Relaxed structures from a DFT study of F on O's site in amorphous In-Ga-Zn oxide (In:Ga:Zn = 1:3:6)

They can include metastable forms and reference structures, such as a clean host or a free molecule. Learned potentials proposed many of the starting structures, and made any amorphous part.

A periodic cell (FGa21In7O83Zn42, charge +1), relaxed in r2SCAN:
154
Lattice="12.4841 0 0 0 12.4841 0 0 0 12.4841" pbc="T T T"
O 6.881 2.992 0.04
Zn 1.111 5.173 0.149
Ga 3.602 7.505 0.067
O 0.441 10.846 0.337
Zn 11.351 3.731 0.507
Zn 6.206 4.725 0.556
O 9.66 2.779 0.814
Zn 2.243 11.459 0.808
O 2.479 6.179 1.047
O 1.595 0.814 1.145
O 11.223 0.509 1.175
O 8.098 0.243 1.289
In 10.701 6.971 1.326
O 9.067 5.641 1.397
O 0.238 8.14 1.407
F 6.038 10.244 1.433
O 4.784 1.285 1.525
Zn 6.641 1.767 1.526
O 0.633 3.797 1.52
Zn 3.866 3.048 1.691
O 4.503 7.58 1.686
Ga 9.66 1.232 1.826
O 5.216 4.515 2.199
O 10.203 8.832 2.163
Ga 0.239 0.364 2.31
Zn 3.862 5.865 2.488
Zn 1.198 6.802 2.452
Ga 5.617 8.713 2.493
O 2.779 11.188 2.633
Zn 8.841 4.26 2.674
Zn 7.593 11.618 2.847
Zn 4.135 12.459 2.809
O 7.242 8.056 2.85
O 7.588 2.611 2.981
O 11.842 6.487 3.143
In 12.105 9.251 3.058
Ga 1.171 3.269 3.176
O 3.006 3.231 3.429
Ga 8.857 8.852 3.363
O 12.165 11.373 3.367
O 5.926 12.043 3.494
O 9.74 0.825 3.638
O 0.334 1.688 3.591
O 10.501 3.742 3.607
Zn 6.225 3.866 3.809
O 2.635 6.576 3.851
O 8.732 10.599 3.884
O 4.872 9.217 4.046
Zn 1.74 11.125 4.187
O 7.761 4.94 4.337
Ga 11.505 5.108 4.252
Zn 7.269 6.747 4.333
O 1.429 9.14 4.321
Zn 11.102 2.096 4.404
Zn 10.432 11.429 4.416
Zn 3.173 8.425 4.481
Zn 8.229 1.712 4.561
O 0.733 4.429 4.629
O 8.961 7.608 4.706
O 3.871 0.731 4.82
O 11.316 9.004 5.012
Ga 3.667 2.578 5.053
Ga 5.488 12.418 5.209
O 5.402 3.12 5.384
Ga 1.861 5.795 5.364
Ga 10.459 7.547 5.695
O 7.099 0.631 5.853
O 10.7 5.647 5.865
In 5.797 9.198 5.901
O 1.375 11.623 5.923
Zn 8.829 4.779 5.975
O 6.441 7.144 6.098
Zn 0.53 8.885 6.059
O 11.339 1.716 6.242
O 8.665 2.825 6.157
O 3.29 5.208 6.347
O 0.675 6.881 6.273
O 2.42 2.442 6.413
O 3.914 8.225 6.394
O 5.039 11.097 6.407
O 10.264 11.406 6.372
Zn 2.516 0.417 6.661
Zn 6.709 2.487 6.71
Zn 4.721 6.408 6.824
Zn 12.17 11.917 6.816
O 7.57 9.673 6.903
Zn 0.491 2.402 6.954
In 8.199 11.681 7.022
Ga 9.913 2.085 7.35
O 9.984 7.933 7.437
Zn 12.087 5.791 7.455
In 7.93 7.524 7.627
Zn 10.332 9.804 7.635
O 12.306 9.887 7.628
Zn 2.69 3.992 7.703
O 8.418 5.429 7.819
O 0.713 4.122 7.897
O 0.608 0.704 8.041
Zn 3.257 8.887 7.994
O 3.87 0.524 8.05
O 9.086 0.707 8.209
Ga 4.949 11.532 8.225
O 6.702 2.714 8.573
O 5.377 6.018 8.617
O 10.497 3.214 8.657
O 6.722 11.821 8.68
Zn 5.691 4.217 8.846
O 1.769 8.087 8.825
Ga 9.507 4.709 9.094
O 4.268 10.07 9.096
O 3.768 3.472 9.239
O 11.183 5.689 9.245
Ga 0.519 9.393 9.236
O 9.437 10.456 9.321
O 7.243 8.25 9.448
Ga 3.711 1.619 9.527
Zn 7.433 10.146 9.524
Ga 0.9 0.115 9.734
Zn 6.912 1.111 9.651
Zn 10.008 12.391 9.664
In 12.365 3.917 9.802
O 1.475 10.844 9.86
Zn 2.155 6.91 10.245
In 5.76 7.139 10.377
O 11.701 0.015 10.539
O 5.141 1.06 10.517
O 2.174 1.201 10.508
O 11.922 8.719 10.588
O 1.472 5.151 10.666
Zn 3.085 10.143 10.689
O 9.023 4.371 10.849
Zn 11.278 6.805 10.82
Zn 9.935 9.331 10.928
O 8.488 1.064 10.987
Zn 3.33 4.389 10.989
O 3.903 6.285 11.102
O 7.006 10.93 11.391
O 12.29 2.847 11.495
O 2.32 8.518 11.623
O 5 8.674 11.675
Ga 8.539 2.841 11.764
O 6.691 5.967 11.773
O 9.734 7.591 11.757
Zn 8.56 6.048 12.026
O 9.854 11.009 12.031
Ga 5.439 10.368 12.093
O 3.88 11.355 12.13
Ga 8.314 12.005 12.062
Zn 4.268 1.025 12.176
Zn 0.55 9.017 12.243
Ga 11.515 11.822 12.243
Zn 1.443 2.164 12.252
O 3.291 3.008 12.34
O 11.7 5.675 12.417

A periodic cell (FGa21In7O83Zn42, charge +1), relaxed in HSE06:
154
Lattice="12.4841 0 0 0 12.4841 0 0 0 12.4841" pbc="T T T"
O 6.89 2.999 0.033
Ga 3.604 7.51 0.06
Zn 1.109 5.174 0.153
O 0.442 10.85 0.321
Zn 11.354 3.735 0.506
Zn 6.208 4.722 0.553
O 9.67 2.762 0.798
Zn 2.24 11.455 0.82
O 2.476 6.192 1.044
O 1.579 0.807 1.136
O 11.217 0.493 1.182
O 8.1 0.249 1.282
In 10.716 6.961 1.33
O 9.093 5.636 1.402
O 0.246 8.154 1.423
F 6.024 10.233 1.427
O 4.794 1.287 1.525
Zn 6.651 1.78 1.519
O 0.632 3.799 1.524
Zn 3.868 3.042 1.689
O 4.49 7.601 1.682
Ga 9.661 1.229 1.819
O 5.206 4.519 2.195
O 10.215 8.812 2.152
Ga 0.233 0.356 2.306
Zn 3.862 5.881 2.471
Zn 1.214 6.823 2.464
Ga 5.615 8.711 2.495
O 2.778 11.211 2.641
Zn 8.842 4.282 2.703
O 7.237 8.05 2.833
Zn 7.587 11.617 2.831
Zn 4.145 12.467 2.821
O 7.582 2.624 2.984
O 11.854 6.483 3.134
In 12.097 9.244 3.064
Ga 1.171 3.261 3.171
Ga 8.853 8.843 3.325
O 2.999 3.206 3.429
O 12.167 11.361 3.359
O 5.929 12.024 3.504
O 9.738 0.836 3.63
O 0.328 1.685 3.575
O 10.504 3.757 3.618
Zn 6.221 3.872 3.811
O 8.746 10.589 3.83
O 2.651 6.571 3.86
O 4.893 9.188 4.062
Ga 11.518 5.116 4.249
Zn 1.726 11.1 4.187
O 7.747 4.956 4.346
Zn 7.266 6.768 4.35
O 1.431 9.122 4.316
Zn 11.107 2.102 4.397
Zn 10.418 11.434 4.406
Zn 3.183 8.417 4.5
Zn 8.235 1.726 4.56
O 0.742 4.432 4.614
O 8.962 7.616 4.674
O 3.893 0.731 4.833
O 11.324 8.976 5.007
Ga 3.669 2.573 5.051
Ga 5.502 12.411 5.213
O 5.397 3.119 5.383
Ga 1.877 5.78 5.36
Ga 10.432 7.548 5.686
O 7.11 0.623 5.848
O 10.703 5.659 5.853
In 5.801 9.206 5.915
O 1.397 11.609 5.929
Zn 8.829 4.78 5.98
O 6.449 7.165 6.117
Zn 0.526 8.836 6.053
O 11.329 1.758 6.236
O 8.658 2.829 6.163
O 0.697 6.851 6.282
O 2.418 2.435 6.403
O 3.299 5.208 6.355
O 3.929 8.236 6.414
O 5.047 11.1 6.414
O 10.265 11.399 6.364
Zn 2.542 0.412 6.636
Zn 6.709 2.478 6.707
Zn 12.194 11.862 6.828
Zn 4.722 6.421 6.851
O 7.569 9.697 6.901
Zn 0.49 2.374 6.974
In 8.206 11.692 7.028
Ga 9.915 2.095 7.35
Zn 12.084 5.761 7.441
O 9.952 7.936 7.418
In 7.919 7.525 7.642
Zn 10.324 9.799 7.63
O 12.3 9.855 7.627
Zn 2.679 3.982 7.692
O 8.429 5.442 7.822
O 0.707 4.102 7.911
O 0.58 0.683 8.043
Zn 3.267 8.914 8.005
O 3.869 0.524 8.056
O 9.108 0.703 8.197
Ga 4.957 11.544 8.227
O 6.68 2.709 8.567
O 5.383 6.015 8.637
O 10.49 3.222 8.66
O 6.725 11.831 8.68
O 1.785 8.098 8.829
Zn 5.662 4.204 8.859
Ga 9.505 4.712 9.098
O 4.269 10.098 9.106
O 3.752 3.465 9.238
O 11.18 5.687 9.245
Ga 0.52 9.383 9.236
O 9.437 10.453 9.324
O 7.214 8.255 9.434
Ga 3.7 1.614 9.527
Zn 7.436 10.151 9.521
Ga 0.888 0.111 9.732
Zn 6.893 1.12 9.66
Zn 10.006 12.387 9.667
In 12.36 3.935 9.806
O 1.459 10.842 9.851
Zn 2.168 6.919 10.25
In 5.768 7.132 10.39
O 11.698 0.025 10.548
O 5.124 1.07 10.523
O 2.163 1.194 10.496
O 11.93 8.714 10.59
O 1.464 5.165 10.665
Zn 3.071 10.16 10.687
O 9.008 4.373 10.844
Zn 11.273 6.806 10.821
Zn 9.947 9.336 10.941
O 8.476 1.066 10.988
Zn 3.308 4.388 10.982
O 3.908 6.283 11.107
O 7.003 10.931 11.398
O 12.295 2.87 11.486
O 2.325 8.523 11.624
O 5.003 8.669 11.666
Ga 8.545 2.841 11.762
O 6.694 5.993 11.799
O 9.738 7.593 11.757
Zn 8.565 6.055 12.043
O 9.851 11.022 12.027
Ga 5.436 10.359 12.084
O 3.882 11.345 12.132
Ga 8.309 12.009 12.058
Zn 4.254 1.025 12.182
Zn 1.437 2.157 12.243
Ga 11.515 11.824 12.244
O 3.28 3.01 12.339
Zn 0.556 9.017 12.251
O 11.702 5.685 12.42

A periodic cell (FGa21In7O83Zn42, charge -1), relaxed in r2SCAN:
154
Lattice="12.4841 0 0 0 12.4841 0 0 0 12.4841" pbc="T T T"
O 6.919 3.052 0.083
Zn 1.245 4.989 0.094
Ga 3.586 7.484 0.058
Ga 5.521 10.132 0.122
O 0.444 10.841 0.361
Zn 11.352 3.843 0.573
Zn 6.212 4.78 0.565
Zn 2.233 11.545 0.658
O 9.718 2.795 0.836
O 1.546 0.881 0.96
O 2.453 6.203 1.018
O 8.125 0.423 1.338
O 11.306 0.45 1.264
In 10.682 7.006 1.344
F 8.007 10.37 1.264
O 4.741 1.33 1.439
O 9.063 5.643 1.406
O 0.212 8.138 1.464
Zn 6.635 1.819 1.553
Zn 3.807 3.078 1.577
O 4.577 7.519 1.629
O 0.498 4.064 1.737
Ga 9.759 1.236 1.837
O 5.189 4.498 2.178
O 10.195 8.857 2.206
Ga 5.52 9.007 2.252
Ga 0.454 0.244 2.351
Zn 3.854 5.892 2.445
Zn 1.087 6.619 2.365
Zn 8.822 4.26 2.697
O 2.326 11.676 2.677
Zn 3.997 0.107 2.815
Zn 7.583 11.595 2.797
O 7.534 2.659 3.038
O 7.051 8.294 3.015
In 12.078 9.204 3.146
Ga 1.163 3.27 3.215
O 11.781 6.511 3.209
Ga 8.762 8.978 3.304
O 3.002 3.195 3.404
O 5.839 12.017 3.354
O 12.144 11.338 3.466
O 0.394 1.646 3.587
O 9.768 0.857 3.66
O 10.457 3.723 3.675
Zn 6.181 3.907 3.822
O 2.563 6.505 3.814
O 4.687 9.321 3.883
O 8.691 10.673 4.021
Zn 7.242 6.796 4.237
O 7.724 4.985 4.345
Ga 11.473 5.095 4.279
Zn 1.663 11.071 4.328
Zn 11.162 2.062 4.396
Zn 3.136 8.335 4.379
O 1.41 9.121 4.375
Zn 10.419 11.452 4.452
Zn 8.256 1.722 4.556
O 8.969 7.609 4.551
O 0.69 4.391 4.707
O 3.897 0.752 4.795
Ga 3.658 2.585 5.049
O 11.326 8.983 5.114
Ga 5.51 12.39 5.107
O 5.379 3.148 5.41
Ga 1.839 5.775 5.368
Ga 10.357 7.557 5.67
In 5.772 9.189 5.658
O 7.102 0.593 5.807
O 10.65 5.66 5.885
Zn 8.766 4.786 5.996
O 6.416 7.145 6.039
Zn 0.522 8.833 6.144
O 1.452 11.51 6.102
O 8.639 2.82 6.18
O 11.317 1.712 6.259
O 3.283 5.19 6.338
O 0.69 6.851 6.322
O 3.905 8.191 6.279
O 5.035 11.084 6.307
O 2.407 2.424 6.408
O 10.282 11.398 6.429
Zn 2.508 0.427 6.743
Zn 6.686 2.423 6.692
Zn 4.718 6.409 6.782
O 7.483 9.655 6.783
Zn 12.182 11.855 6.892
Zn 0.465 2.398 6.956
In 8.198 11.623 7.037
Ga 9.882 2.054 7.373
Zn 12.03 5.782 7.445
O 9.878 7.938 7.412
In 7.822 7.58 7.615
Zn 2.66 3.988 7.694
Zn 10.319 9.778 7.692
O 12.283 9.879 7.72
O 8.351 5.445 7.841
Zn 3.234 8.903 7.849
O 0.683 4.11 7.887
O 0.645 0.699 8.043
O 3.944 0.542 8.052
Ga 4.975 11.498 8.123
O 9.067 0.679 8.257
O 6.694 2.679 8.555
O 10.465 3.237 8.641
O 5.414 6.037 8.577
O 6.713 11.802 8.676
Zn 5.774 4.244 8.783
O 1.791 8.138 8.79
O 4.255 10.052 8.956
Ga 9.46 4.722 9.101
O 3.808 3.491 9.187
O 11.129 5.718 9.243
Ga 0.585 9.443 9.31
O 9.352 10.431 9.329
Ga 3.788 1.644 9.526
O 7.213 8.3 9.462
Ga 0.948 0.098 9.736
Zn 6.994 1.085 9.668
Zn 7.321 10.193 9.712
In 12.315 3.956 9.792
Zn 9.903 12.362 9.838
O 1.586 10.857 9.942
Zn 2.12 6.96 10.228
O 2.212 1.257 10.435
In 5.736 7.169 10.362
O 11.747 0.055 10.537
O 5.214 1.204 10.557
O 1.429 5.205 10.558
O 11.938 8.736 10.61
Zn 3.304 10.016 10.688
Zn 3.327 4.458 10.841
O 9.011 4.335 10.859
Zn 11.323 6.81 10.851
Zn 9.944 9.327 10.916
O 3.893 6.312 11.045
O 8.475 0.988 11.073
O 12.278 2.96 11.531
O 4.881 8.742 11.528
O 6.798 11.005 11.497
O 2.276 8.486 11.621
Ga 8.561 2.776 11.799
O 6.696 6.012 11.763
O 9.736 7.589 11.756
O 9.903 11.09 11.893
Zn 8.575 6.023 12.013
Zn 1.458 2.162 12.081
Zn 4.59 0.585 12.17
O 3.909 11.242 12.223
Zn 0.55 9.004 12.304
Ga 8.249 11.791 12.317
Ga 11.56 11.877 12.256
O 2.921 3.464 12.422
O 11.762 5.735 12.442

A periodic cell (FGa21In7O83Zn42, charge -1), relaxed in HSE06:
154
Lattice="12.4841 0 0 0 12.4841 0 0 0 12.4841" pbc="T T T"
O 6.922 3.056 0.075
Zn 1.234 4.996 0.107
Ga 3.587 7.486 0.054
Ga 5.525 10.122 0.115
O 0.435 10.839 0.349
Zn 11.348 3.836 0.567
Zn 6.212 4.776 0.564
Zn 2.222 11.536 0.677
O 9.721 2.772 0.82
O 1.519 0.867 0.947
O 2.449 6.207 1.019
F 8.018 10.362 1.235
O 8.118 0.416 1.332
O 11.292 0.436 1.27
In 10.703 6.991 1.346
O 4.749 1.33 1.439
O 9.099 5.628 1.405
Zn 6.644 1.829 1.548
O 0.226 8.154 1.474
Zn 3.808 3.072 1.575
O 4.557 7.531 1.626
O 0.496 4.025 1.722
Ga 9.749 1.227 1.832
O 5.182 4.499 2.178
O 10.214 8.831 2.193
Ga 0.442 0.248 2.347
Ga 5.544 8.983 2.25
Zn 3.855 5.902 2.435
Zn 1.117 6.665 2.385
Zn 8.824 4.28 2.728
O 2.325 11.694 2.682
Zn 4.004 0.113 2.825
Zn 7.567 11.572 2.773
O 7.086 8.23 2.929
O 7.531 2.669 3.04
In 12.076 9.211 3.139
Ga 1.161 3.263 3.209
O 11.798 6.5 3.193
Ga 8.762 8.956 3.258
O 2.994 3.174 3.404
O 5.839 12.004 3.364
O 12.138 11.331 3.456
O 0.386 1.645 3.579
O 9.763 0.862 3.655
O 10.46 3.734 3.69
Zn 6.18 3.909 3.827
O 2.586 6.515 3.827
O 4.755 9.269 3.908
O 8.692 10.646 3.973
Ga 11.488 5.101 4.273
Zn 7.239 6.817 4.258
Zn 1.641 11.066 4.319
Zn 11.16 2.064 4.393
O 7.712 4.998 4.354
Zn 3.158 8.349 4.399
O 1.421 9.117 4.363
Zn 10.396 11.446 4.44
O 8.966 7.624 4.54
Zn 8.259 1.732 4.555
O 0.704 4.401 4.689
O 3.913 0.75 4.803
Ga 3.657 2.575 5.045
O 11.339 8.962 5.095
Ga 5.52 12.386 5.109
O 5.371 3.144 5.408
Ga 1.854 5.771 5.364
Ga 10.345 7.562 5.658
In 5.773 9.201 5.708
O 7.109 0.588 5.805
O 10.657 5.674 5.87
Zn 8.771 4.788 5.998
O 6.425 7.169 6.062
Zn 0.52 8.804 6.129
O 1.46 11.508 6.096
O 8.633 2.823 6.185
O 11.309 1.739 6.258
O 3.288 5.2 6.347
O 0.706 6.833 6.325
O 3.917 8.209 6.309
O 5.04 11.095 6.319
O 2.404 2.421 6.4
O 10.276 11.39 6.42
Zn 2.511 0.425 6.739
Zn 6.685 2.418 6.691
Zn 4.719 6.425 6.812
O 7.488 9.681 6.8
Zn 12.193 11.821 6.894
Zn 0.462 2.379 6.978
In 8.203 11.64 7.048
Ga 9.883 2.065 7.373
Zn 12.03 5.76 7.431
O 9.865 7.946 7.391
In 7.828 7.585 7.626
Zn 2.652 3.982 7.682
Zn 10.315 9.779 7.691
O 12.282 9.859 7.715
O 8.368 5.462 7.842
O 0.678 4.097 7.899
Zn 3.244 8.934 7.874
O 0.636 0.679 8.042
O 3.936 0.548 8.062
Ga 4.979 11.52 8.13
O 9.092 0.676 8.246
O 6.671 2.676 8.551
O 10.461 3.247 8.639
O 5.411 6.031 8.6
O 6.714 11.819 8.676
Zn 5.733 4.227 8.804
O 1.802 8.147 8.793
O 4.259 10.085 8.97
Ga 9.46 4.725 9.103
O 3.786 3.487 9.194
O 11.128 5.717 9.242
Ga 0.584 9.436 9.306
O 9.351 10.426 9.332
O 7.186 8.3 9.446
Ga 3.769 1.644 9.533
Ga 0.938 0.094 9.737
Zn 6.967 1.095 9.683
Zn 7.32 10.195 9.703
In 12.313 3.977 9.795
Zn 9.899 12.364 9.843
O 1.572 10.854 9.934
Zn 2.132 6.969 10.233
O 2.197 1.252 10.43
In 5.743 7.162 10.376
O 11.745 0.061 10.543
O 5.189 1.212 10.568
O 1.419 5.221 10.56
O 11.946 8.732 10.607
Zn 3.299 10.028 10.696
Zn 3.299 4.464 10.846
O 8.999 4.337 10.854
Zn 11.316 6.811 10.85
Zn 9.957 9.335 10.931
O 8.462 0.996 11.069
O 3.897 6.311 11.05
O 12.278 2.975 11.514
O 4.886 8.734 11.525
O 6.796 11.007 11.494
O 2.282 8.49 11.623
Ga 8.562 2.78 11.798
O 6.699 6.029 11.783
O 9.741 7.591 11.756
O 9.901 11.109 11.885
Zn 8.578 6.03 12.03
Zn 1.449 2.165 12.082
Zn 4.578 0.572 12.176
O 3.905 11.233 12.238
Zn 0.554 9.005 12.303
Ga 8.245 11.797 12.304
Ga 11.56 11.884 12.257
O 2.914 3.46 12.424
O 11.764 5.74 12.444
